Relaxed structures from a DFT study of In on Ge's site at the intrinsic stacking fault on (111) in Ge (Fd-3m)

They can include metastable forms, forms that only their symmetry keeps from distorting, and reference structures, such as a clean host or a free molecule. Many lattices were held, and may come from another functional. Learned potentials proposed many of the starting structures, and made any amorphous part.

A periodic cell with the fault and a point defect at one site (191 Ge and 1 In atoms, charge -1), relaxed in r2SCAN:
192
Lattice="12.0491 -6.9566 0 0 13.9131 0 0 0 26.2725" pbc="T T T"
Ge 6.023 -3.478 2.436
Ge 10.047 -3.487 2.432
Ge 4.008 -0.002 2.432
Ge 8.033 -0.001 2.44
Ge 2.003 3.47 2.432
Ge 6.027 3.479 2.436
Ge 10.046 3.486 2.432
Ge 0.001 6.954 2.436
Ge 4.017 6.956 2.44
Ge 8.042 6.955 2.432
Ge 2.004 10.442 2.432
Ge 0.001 -0.001 2.543
Ge 8.034 -4.639 3.253
Ge 2.009 -1.16 3.295
Ge 6.019 -1.156 3.254
Ge 10.042 -1.167 3.254
Ge 0.001 2.319 3.295
Ge 4.017 2.318 3.253
Ge 8.04 2.323 3.254
Ge 2.009 5.79 3.254
Ge 6.032 5.8 3.254
Ge 10.042 5.797 3.295
Ge 0.001 9.276 3.253
Ge 4.011 9.279 3.254
Ge 8.034 -4.638 5.714
Ge 2.029 -1.171 5.742
Ge 6.025 -1.161 5.716
Ge 10.043 -1.158 5.716
Ge 0 2.343 5.742
Ge 4.015 2.319 5.714
Ge 8.031 2.32 5.716
Ge 2.007 5.799 5.716
Ge 6.024 5.796 5.716
Ge 10.021 5.786 5.742
Ge 0 9.278 5.714
Ge 4.018 9.277 5.716
Ge 10.043 -5.797 6.538
Ge 8.035 -2.318 6.534
Ge 2.008 1.16 6.538
Ge 6.024 1.159 6.534
Ge 10.041 1.162 6.534
Ge 4.015 4.638 6.534
Ge 2.01 8.118 6.534
Ge 6.026 8.115 6.534
Ge 0.001 11.597 6.538
Ge 4.029 -2.325 6.558
Ge 8.021 4.632 6.558
Ge 0.001 4.653 6.558
Ge 10.038 -5.795 8.994
Ge 4.024 -2.323 9.009
Ge 8.032 -2.318 8.993
Ge 12.048 -2.307 9.009
Ge 2.008 1.162 8.994
Ge 6.022 1.16 8.993
Ge 10.039 1.162 8.993
Ge 4.014 4.639 8.993
Ge 8.022 4.634 9.009
Ge 12.048 4.637 8.994
Ge 2.007 8.118 8.993
Ge 6.024 8.117 8.993
Ge 6.031 -3.481 9.826
Ge 10.04 -3.476 9.819
Ge -0.001 0.002 9.816
Ge 4.016 0.001 9.819
Ge 8.032 0.002 9.817
Ge 2.007 3.481 9.819
Ge 6.017 3.476 9.826
Ge 10.039 3.479 9.819
Ge -0.001 6.966 9.826
Ge 4.016 6.958 9.817
Ge 8.031 6.958 9.819
Ge 2.008 10.436 9.819
Ge 6.027 -3.478 12.299
Ge 10.039 -3.476 12.293
Ge 0 0.003 12.292
Ge 4.016 0.004 12.293
Ge 8.032 0.003 12.293
Ge 2.009 3.48 12.293
Ge 6.021 3.479 12.299
Ge 10.042 3.48 12.293
Ge 0 6.963 12.299
Ge 4.016 6.959 12.293
Ge 8.032 6.961 12.293
Ge 2.007 10.436 12.293
Ge 10.04 -5.795 13.121
Ge 4.014 -2.316 13.116
Ge 8.033 -2.316 13.124
Ge 12.048 -2.318 13.116
Ge 2.006 1.161 13.122
Ge 6.023 1.159 13.124
Ge 10.038 1.162 13.124
Ge 4.013 4.641 13.124
Ge 8.032 4.64 13.116
Ge 12.048 4.64 13.121
Ge 2.009 8.119 13.124
Ge 6.023 8.116 13.124
Ge 10.041 -5.795 15.597
Ge 4.012 -2.314 15.588
Ge 8.033 -2.316 15.598
Ge 2.007 1.161 15.597
Ge 6.024 1.161 15.598
Ge 10.04 1.162 15.598
Ge -0.001 4.635 15.589
Ge 4.015 4.64 15.599
Ge 8.036 4.642 15.588
Ge 2.008 8.118 15.598
Ge 6.024 8.117 15.598
Ge -0.001 11.597 15.597
Ge 6.018 -3.472 16.411
Ge 10.042 -3.476 16.42
Ge 0 0.002 16.424
Ge 4.016 0.002 16.42
Ge 8.033 0.002 16.423
Ge 2.007 3.48 16.42
Ge 6.031 3.484 16.411
Ge 10.041 3.482 16.42
Ge 0 6.952 16.411
Ge 4.017 6.959 16.423
Ge 8.034 6.958 16.42
Ge 2.009 10.439 16.42
Ge 6.013 -3.471 18.864
Ge 10.04 -3.48 18.876
Ge -0.001 0 18.882
Ge 4.014 0.002 18.876
Ge 8.032 0.001 18.88
Ge 2.007 3.476 18.876
Ge 6.035 3.485 18.864
Ge 10.042 3.48 18.876
Ge -0.001 6.944 18.864
Ge 4.016 6.957 18.88
Ge 8.034 6.958 18.876
Ge 2.005 10.437 18.876
Ge 8.018 -4.629 19.675
Ge 2.008 -1.158 19.706
Ge 6.022 -1.156 19.697
Ge 10.04 -1.162 19.697
Ge 0 2.319 19.706
Ge 4.031 2.328 19.675
Ge 8.036 2.321 19.697
Ge 2.009 5.794 19.697
Ge 6.027 5.8 19.697
Ge 10.042 5.798 19.706
Ge 0 9.26 19.675
Ge 4.013 9.278 19.697
Ge 8.018 -4.63 22.125
Ge 4.031 2.327 22.125
Ge 0 9.258 22.125
Ge 2.002 -1.157 22.167
Ge 6.022 -1.157 22.157
Ge 10.04 -1.164 22.157
Ge 0 2.311 22.167
Ge 8.037 2.319 22.157
Ge 2.01 5.793 22.157
Ge 6.027 5.799 22.157
Ge 10.047 5.8 22.167
Ge 4.012 9.276 22.157
Ge 10.009 -5.779 22.962
Ge 4.013 -2.317 22.978
Ge 8.028 -2.32 22.974
Ge 2.041 1.178 22.962
Ge 6.028 1.164 22.974
Ge 10.044 1.155 22.974
Ge 0.001 4.633 22.978
Ge 4.022 4.637 22.974
Ge 8.037 4.64 22.978
Ge 2.006 8.111 22.974
Ge 6.023 8.12 22.974
Ge 0.001 11.556 22.962
Ge 9.959 -5.751 25.4
Ge 4.004 -2.313 25.44
Ge 8.014 -2.301 25.437
Ge 10.034 1.132 25.437
Ge 2.09 1.205 25.4
Ge 6.051 1.165 25.437
Ge 0.001 4.622 25.44
Ge 8.046 4.644 25.44
Ge 4.036 4.656 25.437
Ge 2.016 8.089 25.437
Ge 5.999 8.122 25.437
Ge 0 11.499 25.4
Ge 6.015 -3.473 26.247
Ge 10.009 -3.465 26.237
Ge 4.046 0.02 26.237
Ge 10.046 3.441 26.237
Ge 2.042 3.492 26.237
Ge 6.036 3.483 26.247
Ge 0.001 6.944 26.247
Ge 8.004 6.977 26.237
Ge 2.005 10.399 26.237
In 0.001 -0.001 26.252
Ge 8.034 -0.001 26.25
Ge 4.017 6.956 26.25
